Relaxed point defects in La2Pd3In4 (Pnma)

Each is one defect in a periodic cell, named by the atoms that it adds and removes. Nearby atoms may have rearranged, and its site needn't be the most stable one. Unless it was free, the lattice is the bulk crystal's, which may come from another functional.

One La vacancy (In48La23Pd36), relaxed in r2SCAN:
107
Lattice="0 4.4887 -8.483 0 4.4887 16.966 21.7502 0 0" pbc="T T T"
In 4.471 3.442 -5.864
In 10.798 3.364 -5.424
La 18.69 3.346 -5.256
Pd 1.857 3.285 -5.178
In 15.342 3.361 -3.569
In 21.691 3.355 -3.263
La 3.101 5.606 -3.261
Pd 19.901 5.606 -3.308
Pd 5.474 3.367 -3.244
La 8.314 3.371 -3.188
Pd 12.6 3.366 -3.143
In 10.938 5.613 -3.06
In 17.216 5.591 -2.667
In 6.285 5.585 -1.587
In 6.292 1.135 -1.549
In 0.051 5.638 -1.185
Pd 1.693 3.45 -1.145
In 0.276 1.126 -0.995
Pd 8.994 1.125 -1.015
La 13.952 1.12 -1.01
La 19.255 3.342 -1.025
In 10.852 3.366 -0.978
Pd 16.411 3.357 -1.001
Pd 8.977 5.604 -0.992
La 13.957 5.607 -1.011
In 4.367 3.289 -0.627
In 17.304 1.118 0.686
In 17.3 5.597 0.665
Pd 5.205 1.126 1.006
In 10.883 1.123 0.974
La 7.74 3.295 1.007
Pd 12.753 3.367 0.997
Pd 5.357 5.598 0.993
In 10.88 5.607 0.977
La 2.553 5.627 1.051
Pd 20.038 5.604 1.096
Pd 20.048 1.122 1.18
In 0.032 3.333 1.182
In 15.439 3.359 1.578
In 4.471 3.298 2.603
Pd 9.136 1.119 3.144
In 10.797 3.365 3.069
Pd 9.135 5.606 3.137
In 0.214 1.116 3.214
La 13.415 1.12 3.181
Pd 16.243 1.116 3.247
La 18.69 3.367 3.21
La 13.42 5.61 3.18
Pd 16.252 5.608 3.242
Pd 1.86 3.443 3.291
In 0.009 5.634 3.256
In 6.389 1.12 3.541
In 6.393 5.593 3.561
In 15.347 3.363 4.91
In 15.342 7.858 4.915
Pd 5.493 3.367 5.192
In 21.7 3.355 5.201
Pd 19.881 5.626 5.234
In 21.738 7.878 5.218
La 8.308 3.359 5.308
Pd 12.602 3.371 5.347
La 3.078 5.627 5.253
Pd 5.486 7.866 5.285
La 8.305 7.862 5.293
Pd 12.601 7.855 5.338
In 10.927 5.612 5.41
In 17.202 5.623 5.83
In 6.288 5.634 6.905
In 0.052 5.577 7.306
Pd 1.734 3.363 7.353
La 19.197 3.362 7.414
Pd 1.692 7.772 7.357
In 10.846 3.368 7.509
Pd 16.39 3.361 7.477
Pd 8.98 5.62 7.487
La 13.948 5.609 7.462
In 10.85 7.858 7.5
Pd 16.409 7.86 7.484
La 19.257 7.883 7.453
In 4.471 3.368 7.787
In 4.369 7.943 7.871
In 17.297 5.621 9.15
La 7.772 3.37 9.495
Pd 12.757 3.366 9.474
La 2.554 5.6 9.544
Pd 5.358 5.633 9.485
In 10.88 5.615 9.456
La 7.74 7.933 9.481
Pd 12.755 7.856 9.47
In 21.688 3.369 9.64
Pd 20.034 5.62 9.568
In 0.03 7.888 9.667
In 15.448 3.362 10.059
In 15.441 7.855 10.062
In 4.57 3.371 11.159
In 10.798 3.366 11.545
Pd 9.132 5.612 11.615
Pd 1.878 3.368 11.721
La 18.677 3.374 11.722
In 0 5.594 11.736
La 13.424 5.61 11.653
Pd 16.255 5.606 11.729
In 6.386 5.641 12.053
La 3.082 5.616 13.75
Pd 19.908 5.605 13.765
In 10.939 5.611 13.881
In 17.213 5.608 14.318
